Relaxed crystal structures

Pt5CuAs (P4/mmm), relaxed in r2SCAN+rVV10:
{"group": "P4/mmm", "cell": {"a": 3.873, "c": 7.162}, "sites": [["Pt", "1a", 0, 0, 0], ["Pt", "4i", 0, 0.5, 0.2725], ["Cu", "1c", 0.5, 0.5, 0], ["As", "1b", 0, 0, 0.5]]}

Pt8GaAs (P4/m), relaxed in r2SCAN+rVV10:
{"group": "P4/m", "cell": {"a": 6.006, "c": 4.24}, "sites": [["Ga", "1a", 0, 0, 0], ["As", "1d", 0.5, 0.5, 0.5], ["Pt", "4j", 0.1868, 0.3774, 0], ["Pt", "4k", 0.6932, 0.8858, 0.5]]}

ScGa2As2Te2 (P-3m1), relaxed in r2SCAN+rVV10:
{"group": "P-3m1", "cell": {"a": 4.014, "c": 13.715}, "sites": [["Sc", "1a", 0, 0, 0], ["As", "2d", "1/3", "2/3", 0.1063], ["Ga", "2d", "1/3", "2/3", 0.2783], ["Te", "2d", "2/3", "1/3", 0.3713]]}

ZnGaAsTe (P-3m1), relaxed in r2SCAN+rVV10:
{"group": "P-3m1", "cell": {"a": 4.009, "c": 14.775}, "sites": [["Ga", "2c", 0, 0, 0.0865], ["As", "2d", "1/3", "2/3", 0.137], ["Zn", "2d", "1/3", "2/3", 0.3026], ["Te", "2d", "2/3", "1/3", 0.383]]}

ZnGa4As4Te (P-3m1), relaxed in r2SCAN+rVV10:
{"group": "P-3m1", "cell": {"a": 3.996, "c": 33.974}, "sites": [["Ga", "2c", 0, 0, 0.0365], ["As", "2d", "1/3", "2/3", 0.0604], ["Ga", "2d", "1/3", "2/3", 0.1327], ["As", "2d", "2/3", "1/3", 0.1564], ["Ga", "2d", "2/3", "1/3", 0.2287], ["As", "2c", 0, 0, 0.2525], ["Ga", "2c", 0, 0, 0.3251], ["As", "2d", "1/3", "2/3", 0.3488], ["Zn", "2d", "1/3", "2/3", 0.4194], ["Te", "2d", "2/3", "1/3", 0.4556]]}

ZnGa3Ge2As3Te (P-3m1), relaxed in r2SCAN+rVV10:
{"group": "P-3m1", "cell": {"a": 3.993, "c": 34.041}, "sites": [["Ge", "2c", 0, 0, 0.0361], ["Ge", "2d", "1/3", "2/3", 0.0604], ["Ga", "2d", "1/3", "2/3", 0.1328], ["As", "2d", "2/3", "1/3", 0.157], ["Ga", "2d", "2/3", "1/3", 0.2291], ["As", "2c", 0, 0, 0.2528], ["Ga", "2c", 0, 0, 0.3251], ["As", "2d", "1/3", "2/3", 0.3488], ["Zn", "2d", "1/3", "2/3", 0.4193], ["Te", "2d", "2/3", "1/3", 0.4555]]}

ZnGa3Ge2As3Te (P-3m1), relaxed in r2SCAN:
{"group": "P-3m1", "cell": {"a": 4.005, "c": 34.419}, "sites": [["Ge", "2c", 0, 0, 0.0359], ["Ge", "2d", "1/3", "2/3", 0.06], ["Ga", "2d", "1/3", "2/3", 0.132], ["As", "2d", "2/3", "1/3", 0.1559], ["Ga", "2d", "2/3", "1/3", 0.2275], ["As", "2c", 0, 0, 0.251], ["Ga", "2c", 0, 0, 0.323], ["As", "2d", "1/3", "2/3", 0.3464], ["Zn", "2d", "1/3", "2/3", 0.4165], ["Te", "2d", "2/3", "1/3", 0.4524]]}

MgIn4As4Te (P-3m1), relaxed in r2SCAN+rVV10:
{"group": "P-3m1", "cell": {"a": 4.311, "c": 36.075}, "sites": [["In", "2c", 0, 0, 0.0393], ["As", "2d", "1/3", "2/3", 0.0637], ["In", "2d", "1/3", "2/3", 0.1371], ["As", "2d", "2/3", "1/3", 0.1609], ["In", "2d", "2/3", "1/3", 0.2345], ["As", "2c", 0, 0, 0.2583], ["In", "2c", 0, 0, 0.3321], ["As", "2d", "1/3", "2/3", 0.3563], ["Mg", "2d", "1/3", "2/3", 0.4286], ["Te", "2d", "2/3", "1/3", 0.4609]]}

CdIn4As4Te (P-3m1), relaxed in r2SCAN+rVV10:
{"group": "P-3m1", "cell": {"a": 4.296, "c": 36.441}, "sites": [["In", "2c", 0, 0, 0.0389], ["As", "2d", "1/3", "2/3", 0.0633], ["In", "2d", "1/3", "2/3", 0.1358], ["As", "2d", "2/3", "1/3", 0.1597], ["In", "2d", "2/3", "1/3", 0.2324], ["As", "2c", 0, 0, 0.2562], ["In", "2c", 0, 0, 0.3291], ["As", "2d", "1/3", "2/3", 0.353], ["Cd", "2d", "1/3", "2/3", 0.4243], ["Te", "2d", "2/3", "1/3", 0.4614]]}

CdIn4As4Te (C2/m), relaxed in r2SCAN+rVV10:
{"group": "C2/m", "cell": {"a": 7.487, "b": 4.331, "c": 36.063, "beta": 96.45}, "sites": [["In", "4i", 0.0217, 0, 0.0394], ["As", "4i", 0.3687, 0, 0.0642], ["In", "4i", 0.4085, 0, 0.1376], ["As", "4i", 0.7551, 0, 0.1617], ["In", "4i", 0.7947, 0, 0.2352], ["As", "4i", 0.1413, 0, 0.2594], ["In", "4i", 0.1837, 0, 0.333], ["As", "4i", 0.5308, 0, 0.357], ["Cd", "4i", 0.5153, 0, 0.428], ["Te", "4i", 0.8788, 0, 0.4646]]}

MgIn4As4Te (C2/m), relaxed in r2SCAN+rVV10:
{"group": "C2/m", "cell": {"a": 7.504, "b": 4.327, "c": 35.995, "beta": 97.75}, "sites": [["In", "4i", 0.0253, 0, 0.0396], ["As", "4i", 0.3745, 0, 0.0644], ["In", "4i", 0.4221, 0, 0.1382], ["As", "4i", 0.7709, 0, 0.1623], ["In", "4i", 0.8183, 0, 0.2363], ["As", "4i", 0.1671, 0, 0.2603], ["In", "4i", 0.2161, 0, 0.3343], ["As", "4i", 0.5665, 0, 0.3591], ["Mg", "4i", 0.5386, 0, 0.4294], ["Te", "4i", 0.8949, 0, 0.4612]]}

MgIn3As3Te (C2/m), relaxed in r2SCAN+rVV10:
{"group": "C2/m", "cell": {"a": 7.517, "b": 4.338, "c": 57.699, "beta": 94.69}, "sites": [["In", "4i", 0.0155, 0, 0.0246], ["As", "4i", 0.3583, 0, 0.0398], ["In", "4i", 0.3871, 0, 0.0857], ["As", "4i", 0.7297, 0, 0.1004], ["In", "4i", 0.7589, 0, 0.1464], ["As", "4i", 0.1015, 0, 0.1612], ["In", "4i", 0.1306, 0, 0.2072], ["As", "4i", 0.4731, 0, 0.2219], ["In", "4i", 0.502, 0, 0.268], ["As", "4i", 0.8445, 0, 0.2827], ["In", "4i", 0.8729, 0, 0.3289], ["As", "4i", 0.2156, 0, 0.3438], ["Mg", "4i", 0.2451, 0, 0.3887], ["Te", "4i", 0.5913, 0, 0.4087], ["Mg", "4i", 0.5608, 0, 0.4557], ["Te", "4i", 0.9089, 0, 0.475]]}

MgIn3As3Te (C2/m), relaxed in PBEsol:
{"group": "C2/m", "cell": {"a": 7.505, "b": 4.334, "c": 57.508, "beta": 95.45}, "sites": [["In", "4i", 0.0182, 0, 0.0247], ["As", "4i", 0.3627, 0, 0.04], ["In", "4i", 0.396, 0, 0.0861], ["As", "4i", 0.7403, 0, 0.1011], ["In", "4i", 0.774, 0, 0.1472], ["As", "4i", 0.1183, 0, 0.1622], ["In", "4i", 0.1519, 0, 0.2084], ["As", "4i", 0.4962, 0, 0.2234], ["In", "4i", 0.5297, 0, 0.2696], ["As", "4i", 0.874, 0, 0.2845], ["In", "4i", 0.9075, 0, 0.3308], ["As", "4i", 0.2518, 0, 0.3458], ["Mg", "4i", 0.2869, 0, 0.3907], ["Te", "4i", 0.6368, 0, 0.4118], ["Mg", "4i", 0.5333, 0, 0.4563], ["Te", "4i", 0.8883, 0, 0.4764]]}

MgIn3As3Te (R3m), relaxed in r2SCAN+rVV10:
{"group": "R3m", "cell": {"a": 4.338, "c": 43.134}, "sites": [["Mg", "3a", 0, 0, 0], ["As", "3a", 0, 0, 0.0596], ["In", "3a", 0, 0, 0.7459], ["As", "3a", 0, 0, 0.8077], ["In", "3a", 0, 0, 0.4936], ["As", "3a", 0, 0, 0.5554], ["In", "3a", 0, 0, 0.2412], ["Te", "3a", 0, 0, 0.3068]]}

MgIn3As3Te (R3m), relaxed in r2SCAN+rVV10:
{"group": "R3m", "cell": {"a": 8.761, "c": 10.596}, "sites": [["Mg", "3a", 0, 0, 0.992], ["Te", "3a", 0, 0, 0.2529], ["In", "9b", 0.5119, 0.4881, 0.0059], ["As", "9b", 0.5033, 0.4967, 0.2543]]}
